Relaxed point defects in AlCuO2 (R-3m)

Each is one defect in a periodic cell, named by the atoms that it adds and removes. Nearby atoms may have rearranged, and its site needn't be the most stable one. Unless it was free, the lattice is the bulk crystal's, which may come from another functional.

One O vacancy (Al20Cu20O39, charge +2), loosely relaxed in r2SCAN:
79
Lattice="0 9.8552 0 7.1124 4.1063 -5.6475 -7.1124 4.1063 -5.6475" pbc="T T T"
Al -0.002 8.217 -11.268
O 0.001 9.865 -10.319
O -0.001 14.778 -10.328
Cu -2.874 9.874 -8.501
Cu 2.874 9.88 -8.501
Cu -1.414 12.3 -8.469
Cu 1.408 12.294 -8.468
Cu -0.003 14.733 -8.492
Cu -2.832 14.789 -8.466
Cu 2.824 14.794 -8.465
Cu -1.383 7.425 -8.437
Cu 1.392 7.415 -8.437
Cu -0.003 9.814 -8.448
O -2.923 9.894 -6.653
O 2.916 9.893 -6.652
O -5.695 4.928 -6.612
O -2.822 4.932 -6.604
O 2.82 4.931 -6.602
O 5.691 4.928 -6.61
O -4.247 7.404 -6.607
O 4.244 7.404 -6.606
O -5.707 9.872 -6.618
O 5.704 9.873 -6.619
O -4.287 12.336 -6.615
O -1.428 12.273 -6.6
O 1.422 12.271 -6.599
O 4.286 12.336 -6.614
O -0.002 14.681 -6.644
O -1.35 7.429 -6.524
O 1.344 7.427 -6.524
O -0.003 9.761 -6.528
Al -0.002 6.395 -5.778
Al -1.569 9.113 -5.778
Al 1.563 9.11 -5.777
Al -5.694 6.572 -5.652
Al 5.692 6.571 -5.652
Al -4.277 4.115 -5.646
Al 4.275 4.114 -5.646
Al -2.849 6.567 -5.633
Al 2.847 6.566 -5.63
Al -4.311 9.046 -5.648
Al 4.308 9.045 -5.649
Al -5.704 11.515 -5.63
Al -2.883 11.517 -5.645
Al -0.003 11.481 -5.621
Al 2.882 11.518 -5.646
Al 5.701 11.515 -5.628
Al -1.434 13.916 -5.642
Al 1.432 13.915 -5.642
O -4.26 5.758 -4.694
O -1.389 5.762 -4.695
O 1.387 5.759 -4.696
O 4.259 5.758 -4.694
O -5.689 8.213 -4.686
O -2.811 8.231 -4.697
O 2.811 8.232 -4.698
O 5.688 8.214 -4.687
O -1.428 10.63 -4.69
O 1.425 10.629 -4.692
O -4.272 10.68 -4.681
O 4.271 10.678 -4.681
O -2.847 13.139 -4.68
O -0.001 13.118 -4.673
O 2.846 13.138 -4.68
O -5.678 13.157 -4.653
O 5.679 13.157 -4.65
Cu -2.869 3.288 -2.818
Cu -0.002 3.276 -2.816
Cu 2.865 3.283 -2.818
Cu -1.358 5.821 -2.834
Cu 1.362 5.814 -2.833
Cu -2.758 8.238 -2.833
Cu -0.001 8.217 -2.828
Cu 2.758 8.238 -2.834
Cu -1.395 10.6 -2.825
Cu 1.389 10.594 -2.827
O -0.002 3.289 -0.964
O -0.003 8.23 -0.909
Al -0.001 4.934 -0.002

One O vacancy (Al20Cu20O39, charge +1, atomic moments summing to 0.6 μB), loosely relaxed in r2SCAN:
79
Lattice="0 9.8552 0 7.1124 4.1063 -5.6475 -7.1124 4.1063 -5.6475" pbc="T T T"
Al -0.002 18.064 -11.292
O -0.001 9.858 -10.321
O 0 14.784 -10.338
Cu -2.859 9.861 -8.483
Cu 2.856 9.863 -8.482
Cu -1.414 12.307 -8.47
Cu 1.411 12.304 -8.47
Cu -2.836 14.792 -8.47
Cu -0.001 14.761 -8.487
Cu 2.835 14.792 -8.472
Cu -1.391 7.414 -8.443
Cu 1.388 7.412 -8.443
Cu -0.002 9.816 -8.445
O -5.693 4.928 -6.608
O -2.834 4.933 -6.607
O -0.002 4.872 -6.629
O 2.831 4.932 -6.607
O 5.688 4.928 -6.607
O -4.256 7.396 -6.607
O 4.252 7.396 -6.608
O -5.701 9.862 -6.616
O -2.888 9.875 -6.63
O 2.884 9.876 -6.629
O 5.698 9.863 -6.615
O -4.28 12.332 -6.613
O -1.425 12.291 -6.604
O 1.42 12.29 -6.605
O 4.277 12.33 -6.612
O -1.365 7.422 -6.532
O 1.361 7.421 -6.533
O -0.002 9.781 -6.531
Al -0.001 6.454 -5.704
Al -1.522 9.087 -5.701
Al 1.518 9.085 -5.702
Al -5.706 11.512 -5.654
Al 5.703 11.512 -5.653
Al -4.276 4.112 -5.644
Al 4.273 4.11 -5.644
Al -5.694 6.569 -5.647
Al -2.851 6.568 -5.633
Al 2.849 6.567 -5.633
Al 5.692 6.569 -5.647
Al -4.298 9.041 -5.648
Al 4.296 9.04 -5.649
Al -2.872 11.512 -5.647
Al -0.002 11.49 -5.627
Al 2.87 11.512 -5.647
Al -1.433 13.934 -5.648
Al 1.431 13.933 -5.648
O -1.41 5.746 -4.69
O 1.409 5.744 -4.692
O -4.264 5.753 -4.686
O 4.263 5.753 -4.687
O -5.692 8.213 -4.686
O -2.84 8.224 -4.689
O 2.839 8.224 -4.69
O 5.692 8.213 -4.686
O -4.275 10.68 -4.688
O -1.433 10.662 -4.686
O 1.431 10.661 -4.687
O 4.273 10.679 -4.686
O -5.689 13.147 -4.669
O -2.849 13.142 -4.685
O -0.001 13.129 -4.681
O 2.847 13.14 -4.682
O 5.688 13.147 -4.668
Cu 0.002 8.215 -2.962
Cu -2.861 3.286 -2.821
Cu -0.001 3.279 -2.82
Cu 2.86 3.281 -2.82
Cu -1.379 5.8 -2.829
Cu 1.38 5.795 -2.829
Cu -2.783 8.227 -2.827
Cu 2.779 8.229 -2.828
Cu -1.403 10.624 -2.823
Cu 1.396 10.621 -2.824
O -0.002 3.284 -0.962
O -0.002 8.224 -0.969
Al -0.001 4.931 -0.002

One Al vacancy (Al19Cu20O40, charge -3), loosely relaxed in r2SCAN:
79
Lattice="0 9.8552 0 7.1124 4.1063 -5.6475 -7.1124 4.1063 -5.6475" pbc="T T T"
O 0.002 10.047 -10.267
O 0.001 14.759 -10.319
Cu -1.443 7.376 -8.469
Cu 1.444 7.377 -8.471
Cu -2.849 9.85 -8.471
Cu 0.002 9.869 -8.479
Cu 2.846 9.851 -8.47
Cu -1.421 12.311 -8.486
Cu 1.421 12.313 -8.487
Cu -2.848 14.779 -8.473
Cu 0 14.779 -8.469
Cu 2.846 14.778 -8.473
O -5.507 5.028 -6.69
O 5.506 5.026 -6.687
O -2.802 4.926 -6.603
O 0 4.926 -6.601
O 2.8 4.926 -6.604
O -4.238 7.417 -6.606
O -1.41 7.39 -6.6
O 1.409 7.39 -6.601
O 4.237 7.416 -6.606
O -5.672 9.837 -6.604
O -0.001 9.841 -6.612
O 5.67 9.836 -6.603
O -2.827 9.852 -6.61
O 2.826 9.851 -6.608
O -4.24 12.307 -6.623
O -1.411 12.309 -6.617
O 1.409 12.309 -6.618
O 4.239 12.305 -6.624
Al -5.728 6.499 -5.652
Al 5.73 6.498 -5.651
Al -2.856 6.562 -5.656
Al 2.856 6.561 -5.656
Al 0.001 11.49 -5.658
Al 0 6.572 -5.641
Al -4.273 9.032 -5.649
Al -1.421 9.032 -5.649
Al 1.421 9.031 -5.649
Al 4.274 9.03 -5.649
Al -2.855 11.501 -5.642
Al 2.854 11.502 -5.642
Al -5.729 11.564 -5.647
Al 5.728 11.562 -5.646
Al -4.346 13.962 -5.649
Al -1.426 13.96 -5.649
Al 1.428 13.958 -5.649
Al 4.346 13.958 -5.649
O -4.238 5.758 -4.672
O -1.41 5.755 -4.681
O 1.412 5.754 -4.681
O 4.241 5.757 -4.673
O -5.67 8.226 -4.696
O -2.825 8.212 -4.687
O 0.001 8.221 -4.686
O 2.827 8.211 -4.688
O 5.672 8.224 -4.695
O -4.237 10.647 -4.693
O 4.238 10.645 -4.693
O -1.408 10.672 -4.697
O 1.411 10.671 -4.698
O -2.8 13.137 -4.696
O 0.001 13.136 -4.697
O 2.803 13.137 -4.694
O -5.505 13.036 -4.613
O 5.507 13.034 -4.61
Cu -2.845 3.284 -2.826
Cu 0.001 3.282 -2.829
Cu 2.848 3.283 -2.825
Cu -1.42 5.751 -2.812
Cu 1.42 5.752 -2.813
Cu -2.846 8.212 -2.826
Cu -0.002 8.192 -2.818
Cu 2.848 8.213 -2.826
Cu -1.443 10.685 -2.828
Cu 1.443 10.687 -2.83
O 0 3.303 -0.98
O -0.002 8.015 -1.03
Al 0 4.925 -0.002

One Al vacancy (Al19Cu20O40, charge -2, atomic moments summing to 1.1 μB), relaxed in r2SCAN:
79
Lattice="0 9.8552 0 7.1124 4.1063 -5.6475 -7.1124 4.1063 -5.6475" pbc="T T T"
O 0.001 10.043 -10.264
O 0.001 14.763 -10.319
Cu -1.456 7.369 -8.47
Cu 1.458 7.368 -8.473
Cu -2.849 9.851 -8.471
Cu 0.001 9.876 -8.48
Cu 2.845 9.854 -8.471
Cu -1.423 12.313 -8.486
Cu 1.422 12.314 -8.486
Cu -2.847 14.779 -8.473
Cu -0.001 14.777 -8.471
Cu 2.846 14.778 -8.473
O -5.505 5.028 -6.692
O 5.512 5.023 -6.687
O -2.802 4.926 -6.607
O -0.001 4.927 -6.605
O 2.802 4.926 -6.607
O -4.236 7.416 -6.608
O -1.41 7.391 -6.605
O 1.41 7.39 -6.606
O 4.238 7.414 -6.61
O -5.671 9.837 -6.606
O 0 9.841 -6.615
O 5.67 9.836 -6.606
O -2.826 9.852 -6.612
O 2.826 9.852 -6.613
O -4.242 12.307 -6.625
O -1.412 12.308 -6.619
O 1.411 12.308 -6.62
O 4.243 12.307 -6.626
Al -5.728 6.502 -5.65
Al -2.855 6.561 -5.654
Al 2.856 6.561 -5.655
Al 0 11.493 -5.657
Al 5.728 6.501 -5.65
Al 0.001 6.569 -5.642
Al -4.272 9.033 -5.649
Al -1.422 9.032 -5.648
Al 1.422 9.03 -5.649
Al 4.274 9.029 -5.649
Al -2.855 11.501 -5.644
Al 2.854 11.503 -5.644
Al -5.728 11.562 -5.649
Al 5.729 11.56 -5.647
Al -4.343 13.959 -5.65
Al -1.425 13.959 -5.649
Al 1.426 13.959 -5.649
Al 4.343 13.96 -5.648
O -4.242 5.756 -4.671
O -1.411 5.755 -4.679
O 1.413 5.755 -4.679
O 4.243 5.756 -4.672
O -5.669 8.226 -4.694
O -2.826 8.21 -4.683
O -0.001 8.221 -4.683
O 2.827 8.211 -4.686
O 5.672 8.225 -4.692
O -4.237 10.648 -4.689
O 4.236 10.646 -4.69
O -1.409 10.672 -4.691
O 1.409 10.671 -4.693
O -2.801 13.137 -4.693
O 0.002 13.136 -4.693
O 2.802 13.137 -4.691
O -5.512 13.039 -4.611
O 5.505 13.034 -4.607
Cu -2.845 3.284 -2.826
Cu 0.002 3.285 -2.827
Cu 2.846 3.284 -2.824
Cu 1.423 5.75 -2.813
Cu -1.42 5.75 -2.813
Cu -2.845 8.21 -2.825
Cu -0.001 8.187 -2.818
Cu 2.849 8.211 -2.826
Cu -1.457 10.694 -2.826
Cu 1.455 10.694 -2.828
O 0.001 3.3 -0.979
O -0.001 8.019 -1.034
Al 0 4.925 -0.002

One interstitial O atom (Al20Cu20O41, charge -2), loosely relaxed in r2SCAN:
81
Lattice="0 9.8552 0 7.1124 4.1063 -5.6475 -7.1124 4.1063 -5.6475" pbc="T T T"
O 0.023 9.861 -10.363
O 0.015 14.787 -10.359
Cu -1.368 7.396 -8.476
Cu 1.459 7.409 -8.486
Cu 2.849 9.595 -8.531
Cu -2.837 9.875 -8.492
Cu 0.029 9.862 -8.496
Cu -1.383 12.336 -8.484
Cu 1.188 12.451 -8.529
Cu -2.862 14.793 -8.547
Cu 0.014 14.755 -8.48
Cu 2.845 14.778 -8.484
O 2.827 11.495 -8.16
O -5.702 4.926 -6.675
O -2.838 4.925 -6.673
O -4.269 7.395 -6.667
O -0.02 4.943 -6.604
O 2.843 4.929 -6.62
O 5.704 4.94 -6.606
O -1.416 7.385 -6.635
O 1.409 7.361 -6.607
O 4.275 7.36 -6.608
O 2.847 9.652 -6.599
O -0.013 9.847 -6.635
O 5.7 9.848 -6.633
O -5.685 9.879 -6.644
O -2.855 9.877 -6.642
O -4.27 12.32 -6.627
O -1.455 12.322 -6.613
O 1.239 12.42 -6.596
O 4.434 12.409 -6.599
Al 2.832 11.495 -6.298
Al -5.684 6.575 -5.684
Al -2.855 6.576 -5.683
Al -0.011 6.565 -5.665
Al 2.844 6.556 -5.667
Al 5.696 6.564 -5.666
Al -4.27 9.033 -5.675
Al -1.423 9.04 -5.69
Al -5.689 11.506 -5.664
Al -2.852 11.505 -5.663
Al -4.27 13.967 -5.704
Al -1.439 13.967 -5.672
Al 1.406 4.106 -5.622
Al 4.277 4.101 -5.624
Al 1.423 9.019 -5.63
Al 4.266 9.017 -5.627
Al -0.017 11.504 -5.628
Al 5.699 11.502 -5.627
O -4.269 5.717 -4.784
O -5.716 8.234 -4.778
O -2.821 8.235 -4.774
O 1.399 10.663 -4.757
O 1.41 5.748 -4.694
O 4.277 5.745 -4.695
O -1.449 5.759 -4.713
O -0.007 8.203 -4.713
O 2.843 8.157 -4.661
O 5.696 8.2 -4.712
O -4.269 10.678 -4.709
O -1.438 10.68 -4.712
O 4.3 10.654 -4.747
O -5.68 13.146 -4.719
O -2.86 13.146 -4.719
O -0.058 13.165 -4.663
O 2.842 13.161 -4.746
O 5.738 13.164 -4.664
Cu 2.847 3.242 -2.896
Cu -2.636 8.336 -2.877
Cu 1.444 10.689 -2.903
Cu -2.892 3.299 -2.839
Cu -0.06 3.279 -2.83
Cu -1.442 5.755 -2.846
Cu 1.414 5.769 -2.845
Cu -0.048 8.222 -2.84
Cu 2.848 8.182 -2.826
Cu -1.441 10.632 -2.834
O -0.013 3.277 -0.992
O 0.023 8.214 -0.969
Al -0.002 4.932 -0.044
Al 0.011 9.857 -0.027

One interstitial O atom (Al20Cu20O41, charge -1, atomic moments summing to 1 μB), relaxed in r2SCAN:
81
Lattice="0 9.8552 0 7.1124 4.1063 -5.6475 -7.1124 4.1063 -5.6475" pbc="T T T"
O 0.014 9.862 -10.362
O 0.011 14.779 -10.351
Cu -2.875 14.799 -8.553
Cu -1.381 7.399 -8.476
Cu 1.454 7.419 -8.488
Cu 2.808 9.664 -8.526
Cu 0 9.845 -8.494
Cu -2.846 9.864 -8.49
Cu -1.408 12.323 -8.487
Cu 1.194 12.382 -8.517
Cu 0.008 14.771 -8.483
Cu 2.844 14.811 -8.486
O 2.891 11.593 -8.158
O -5.704 4.924 -6.674
O -2.842 4.923 -6.674
O -4.27 7.395 -6.669
O -0.018 4.934 -6.617
O 2.843 4.927 -6.627
O 5.704 4.943 -6.617
O -1.419 7.38 -6.633
O 1.405 7.364 -6.61
O 4.269 7.369 -6.618
O 2.828 9.689 -6.613
O -0.021 9.843 -6.632
O -5.687 9.868 -6.639
O -2.857 9.867 -6.638
O 5.697 9.851 -6.637
O -4.271 12.315 -6.628
O -1.457 12.314 -6.617
O 1.248 12.385 -6.611
O 4.454 12.413 -6.608
Al 2.853 11.51 -6.137
Al -5.687 6.57 -5.693
Al -2.858 6.57 -5.685
Al -0.011 6.562 -5.665
Al 2.84 6.558 -5.669
Al 5.691 6.57 -5.667
Al -4.272 9.026 -5.67
Al -1.428 9.032 -5.693
Al -5.685 11.499 -5.663
Al -2.856 11.498 -5.664
Al -4.272 13.965 -5.703
Al -1.44 13.962 -5.677
Al 4.284 4.109 -5.635
Al 1.417 9.019 -5.638
Al 4.257 9.022 -5.647
Al -0.02 11.496 -5.633
Al 5.708 11.502 -5.63
Al 1.404 13.953 -5.643
O -4.276 5.72 -4.774
O -5.722 8.22 -4.762
O -2.82 8.227 -4.754
O 1.407 10.667 -4.754
O 4.268 10.676 -4.769
O 2.846 13.123 -4.776
O 1.412 5.737 -4.7
O 4.272 5.744 -4.698
O -1.446 5.751 -4.714
O -0.011 8.203 -4.7
O 2.841 8.168 -4.67
O 5.687 8.21 -4.711
O -4.27 10.673 -4.704
O -1.439 10.673 -4.701
O -5.682 13.143 -4.719
O -2.86 13.145 -4.719
O -0.049 13.157 -4.674
O 5.736 13.162 -4.666
Cu 2.85 3.234 -2.906
Cu -2.602 8.333 -2.86
Cu 1.448 10.688 -2.899
Cu -2.89 3.309 -2.844
Cu -0.045 3.285 -2.838
Cu -1.422 5.737 -2.85
Cu 1.422 5.748 -2.845
Cu 0.001 8.215 -2.835
Cu 2.852 8.183 -2.83
Cu -1.42 10.675 -2.835
O -0.014 3.278 -0.995
O 0.028 8.211 -0.971
Al -0.005 4.927 -0.045
Al 0.011 9.859 -0.024

One interstitial Al atom (Al21Cu20O40, charge +3), loosely relaxed in r2SCAN:
81
Lattice="0 9.8552 0 7.1124 4.1063 -5.6475 -7.1124 4.1063 -5.6475" pbc="T T T"
O 0.026 9.871 -10.369
O 0.003 14.767 -10.344
Cu 1.381 7.338 -8.479
Cu -1.423 7.42 -8.5
Cu -2.831 9.85 -8.503
Cu 0.025 9.874 -8.504
Cu -1.503 12.316 -8.481
Cu -2.883 14.764 -8.498
Cu -0.069 14.836 -8.485
Cu 2.842 14.755 -8.496
Cu 2.847 9.394 -8.394
Cu 1.013 12.545 -8.397
O -5.667 4.899 -6.632
O -2.876 4.899 -6.631
O -0.022 4.936 -6.631
O 2.841 4.928 -6.64
O 5.704 4.936 -6.631
O -4.271 7.385 -6.634
O -1.422 7.421 -6.636
O 1.414 7.396 -6.627
O 4.27 7.395 -6.629
O -5.722 9.837 -6.633
O -2.816 9.837 -6.635
O 2.842 9.843 -6.604
O 0.019 9.869 -6.641
O 5.666 9.869 -6.641
O -4.27 12.28 -6.626
O -1.434 12.313 -6.62
O 1.405 12.333 -6.606
O 4.279 12.333 -6.61
Al -5.752 6.532 -5.813
Al -2.789 6.531 -5.812
Al -4.269 9.096 -5.812
Al 1.422 4.121 -5.652
Al 4.263 4.119 -5.652
Al 0.007 6.572 -5.654
Al 2.844 6.571 -5.669
Al 5.677 6.572 -5.655
Al -1.376 9.057 -5.704
Al -5.698 11.494 -5.653
Al -2.842 11.492 -5.653
Al 2.844 11.504 -5.658
Al -4.271 13.903 -5.694
Al -1.42 13.952 -5.656
Al 1.423 9.035 -5.643
Al 4.264 9.034 -5.644
Al 0.001 11.5 -5.645
Al 5.683 11.501 -5.646
O -4.267 5.83 -4.653
O -1.452 5.765 -4.721
O 1.417 5.755 -4.706
O 4.271 5.753 -4.706
O -5.616 8.166 -4.656
O -2.924 8.167 -4.655
O -0.02 8.218 -4.694
O 2.844 8.205 -4.693
O 5.707 8.218 -4.695
O -4.269 10.64 -4.714
O -1.429 10.659 -4.696
O 1.421 10.68 -4.702
O 4.266 10.679 -4.701
O -5.68 13.144 -4.69
O -2.858 13.143 -4.693
O -0.013 13.148 -4.698
O 2.842 13.146 -4.71
O 5.698 13.148 -4.698
Al -4.27 7.389 -3.691
Cu 0 3.314 -2.851
Cu 2.836 3.282 -2.863
Cu 1.414 5.746 -2.855
Cu -1.444 5.766 -2.856
Cu 1.446 10.662 -2.852
Cu -2.807 3.227 -2.835
Cu 0.074 8.213 -2.832
Cu 2.844 8.186 -2.839
Cu -2.445 8.445 -2.754
Cu -1.365 10.728 -2.837
O -0.007 3.314 -0.988
O 0.005 8.206 -0.972
Al -0.051 4.951 -0.056
Al -0.007 9.845 -0.008

One interstitial Al atom (Al21Cu20O40, charge +2, atomic moments summing to 0.8 μB), loosely relaxed in r2SCAN:
81
Lattice="0 9.8552 0 7.1124 4.1063 -5.6475 -7.1124 4.1063 -5.6475" pbc="T T T"
O 0.028 9.873 -10.372
O 0.008 14.769 -10.344
Cu 1.383 7.339 -8.477
Cu -1.405 7.423 -8.497
Cu -2.826 9.859 -8.507
Cu 0.044 9.886 -8.5
Cu -1.498 12.313 -8.478
Cu 2.839 14.728 -8.496
Cu -2.872 14.759 -8.496
Cu -0.056 14.837 -8.485
Cu 2.841 9.375 -8.39
Cu 1.001 12.553 -8.397
O -4.271 7.388 -6.674
O -5.678 4.9 -6.638
O -2.865 4.899 -6.636
O -0.022 4.935 -6.627
O 2.841 4.923 -6.634
O 5.704 4.935 -6.626
O -1.412 7.414 -6.641
O 1.414 7.39 -6.621
O 4.269 7.389 -6.622
O 2.841 9.824 -6.57
O -5.719 9.853 -6.644
O -2.82 9.853 -6.645
O 0.014 9.864 -6.632
O 5.67 9.864 -6.63
O -4.271 12.295 -6.62
O -1.437 12.315 -6.615
O 1.389 12.334 -6.577
O 4.294 12.336 -6.579
Al -5.741 6.541 -5.814
Al -2.799 6.541 -5.816
Al -4.269 9.087 -5.819
Al 1.418 4.11 -5.65
Al 4.266 4.109 -5.65
Al 0.005 6.569 -5.653
Al 2.843 6.563 -5.668
Al 5.68 6.57 -5.654
Al -1.392 9.052 -5.699
Al -5.694 11.498 -5.653
Al -2.845 11.497 -5.653
Al 2.843 11.5 -5.674
Al -4.272 13.926 -5.687
Al -1.423 13.956 -5.653
Al 1.424 9.032 -5.636
Al 4.261 9.032 -5.637
Al 0 11.499 -5.641
Al 5.684 11.5 -5.641
O 1.415 5.748 -4.708
O 4.273 5.747 -4.708
O -4.27 5.831 -4.709
O -1.455 5.768 -4.724
O -5.617 8.171 -4.712
O -2.918 8.174 -4.715
O -0.02 8.214 -4.693
O 2.843 8.187 -4.68
O 5.707 8.215 -4.694
O -4.269 10.644 -4.721
O -1.433 10.662 -4.694
O 1.417 10.676 -4.693
O 4.269 10.675 -4.692
O -5.678 13.147 -4.689
O -2.861 13.147 -4.692
O 2.842 13.145 -4.711
O -0.026 13.153 -4.69
O 5.713 13.153 -4.688
Al -4.262 7.393 -3.675
Cu 2.838 3.282 -2.879
Cu -1.475 5.779 -2.851
Cu 1.406 5.755 -2.859
Cu 1.438 10.657 -2.851
Cu -2.812 3.227 -2.831
Cu -0.025 3.318 -2.85
Cu 0.076 8.207 -2.83
Cu 2.847 8.18 -2.831
Cu -2.417 8.454 -2.751
Cu -1.373 10.731 -2.834
O -0.016 3.309 -0.993
O 0.009 8.209 -0.968
Al -0.036 4.946 -0.051
Al -0.004 9.849 -0.005

O in place of one Cu atom (Al20Cu19O41, charge -1), loosely relaxed in r2SCAN:
80
Lattice="0 9.8552 0 7.1124 4.1063 -5.6475 -7.1124 4.1063 -5.6475" pbc="T T T"
O -0.004 9.845 -10.341
O -0.004 14.747 -10.31
Cu -1.449 7.398 -8.466
Cu 1.436 7.401 -8.462
Cu -2.877 9.867 -8.48
Cu -0.001 9.853 -8.48
Cu 2.871 9.871 -8.477
Cu -1.441 12.313 -8.476
Cu 1.433 12.314 -8.476
Cu -2.866 14.777 -8.476
Cu -0.002 14.753 -8.468
Cu 2.858 14.779 -8.477
O -5.69 4.923 -6.609
O -2.846 4.93 -6.61
O -0.005 4.919 -6.611
O 2.835 4.93 -6.61
O 5.681 4.924 -6.609
O -4.273 7.391 -6.612
O -1.422 7.395 -6.612
O 1.408 7.397 -6.603
O 4.259 7.392 -6.609
O -5.699 9.849 -6.607
O -0.004 9.849 -6.617
O 5.688 9.85 -6.606
O -2.863 9.862 -6.62
O 2.849 9.86 -6.614
O -4.271 12.325 -6.609
O -1.428 12.319 -6.612
O 1.417 12.316 -6.612
O 4.263 12.322 -6.608
Al -0.007 6.546 -5.66
Al -5.696 6.558 -5.655
Al 5.686 6.558 -5.656
Al 4.274 9.037 -5.65
Al -1.456 9.052 -5.672
Al 1.442 9.052 -5.662
Al -5.724 11.514 -5.667
Al 2.852 11.505 -5.652
Al 5.713 11.514 -5.663
Al 4.265 13.96 -5.652
Al -4.274 4.107 -5.649
Al -1.429 4.105 -5.647
Al -2.851 6.574 -5.648
Al 2.839 6.574 -5.646
Al -4.283 9.037 -5.649
Al 7.107 9.031 -5.649
Al -2.859 11.503 -5.649
Al -0.005 11.498 -5.65
Al 1.42 13.959 -5.648
O -4.264 5.753 -4.691
O -1.422 5.756 -4.696
O 1.412 5.754 -4.694
O 4.254 5.754 -4.693
O -5.692 8.2 -4.692
O -2.845 8.219 -4.701
O -0.015 8.22 -4.746
O 2.836 8.221 -4.694
O 5.684 8.201 -4.692
O -4.276 10.68 -4.694
O -1.426 10.674 -4.704
O 1.419 10.674 -4.699
O 4.269 10.679 -4.693
O -2.841 13.144 -4.692
O -0.004 13.141 -4.692
O 2.833 13.144 -4.692
O -5.663 13.156 -4.66
O 5.654 13.158 -4.661
O -0.061 8.233 -3.214
Cu -2.836 3.291 -2.826
Cu -0.004 3.281 -2.825
Cu 2.824 3.28 -2.827
Cu -1.395 5.799 -2.825
Cu 1.391 5.771 -2.824
Cu -2.77 8.215 -2.829
Cu 2.804 8.222 -2.826
Cu -1.394 10.623 -2.83
Cu 1.397 10.633 -2.827
O -0.006 3.279 -0.96
O -0.007 8.212 -0.867
Al -0.006 9.82 -0.017

O in place of one Cu atom (Al20Cu19O41, charge -3), loosely relaxed in r2SCAN:
80
Lattice="0 9.8552 0 7.1124 4.1063 -5.6475 -7.1124 4.1063 -5.6475" pbc="T T T"
Al -0.013 8.199 -11.22
Al -0.016 13.164 -11.218
O -0.032 9.887 -10.325
O -0.168 14.698 -10.254
Cu 1.422 7.405 -8.46
Cu -2.869 9.869 -8.461
Cu -0.016 9.907 -8.473
Cu 2.839 9.895 -8.469
Cu -1.487 12.336 -8.46
Cu 1.401 12.309 -8.452
Cu -2.884 14.75 -8.458
Cu -0.053 14.781 -8.456
Cu 2.866 14.776 -8.469
Cu -1.515 7.39 -8.441
O -5.705 4.942 -6.6
O -2.867 4.938 -6.577
O -0.037 4.934 -6.611
O 2.85 4.922 -6.622
O 5.668 4.944 -6.583
O -4.284 7.403 -6.58
O -1.473 7.374 -6.614
O 1.43 7.378 -6.619
O 4.273 7.382 -6.625
O -5.71 9.756 -6.563
O -2.847 9.857 -6.596
O -0.011 9.91 -6.631
O 2.815 9.885 -6.622
O 5.676 9.863 -6.609
O -1.442 12.327 -6.582
O 1.401 12.332 -6.6
O 4.236 12.327 -6.594
O -4.195 12.386 -6.57
Al 4.262 9.051 -5.683
Al 1.402 13.968 -5.674
Al -4.299 4.109 -5.573
Al -1.438 4.119 -5.644
Al 4.247 4.111 -5.645
Al -5.706 6.576 -5.646
Al -2.859 6.579 -5.64
Al -0.004 6.611 -5.596
Al 2.828 6.581 -5.645
Al 5.674 6.576 -5.648
Al -1.419 9.034 -5.631
Al 1.384 9.02 -5.609
Al -4.28 9.064 -5.574
Al -2.878 11.495 -5.577
Al -0.02 11.506 -5.639
Al 2.829 11.505 -5.644
Al 5.693 11.516 -5.575
O 1.422 5.691 -4.763
O -0.043 8.245 -4.797
O 2.892 8.251 -4.772
O -4.269 5.786 -4.674
O -1.429 5.753 -4.676
O 4.238 5.763 -4.685
O -2.845 8.193 -4.667
O 5.661 8.194 -4.691
O -1.401 10.692 -4.668
O 1.411 10.691 -4.684
O 4.225 10.69 -4.693
O -0.014 13.143 -4.692
O 2.817 13.142 -4.694
O -2.831 13.166 -4.654
O -5.699 3.473 -4.606
O -5.705 8.188 -4.648
O -4.139 10.605 -4.619
O 5.607 13.185 -4.622
Cu 1.426 5.47 -2.877
Cu 3.064 8.355 -2.885
Cu -2.82 3.291 -2.816
Cu 0.019 3.311 -2.814
Cu 2.787 3.303 -2.811
Cu -1.411 5.743 -2.818
O 1.345 7.423 -2.807
Cu -2.876 8.206 -2.806
Cu -1.421 10.721 -2.801
Cu 1.433 10.693 -2.814
Al 1.32 7.447 -1.121
O -0.016 3.29 -0.939
O -0.157 8.303 -0.861
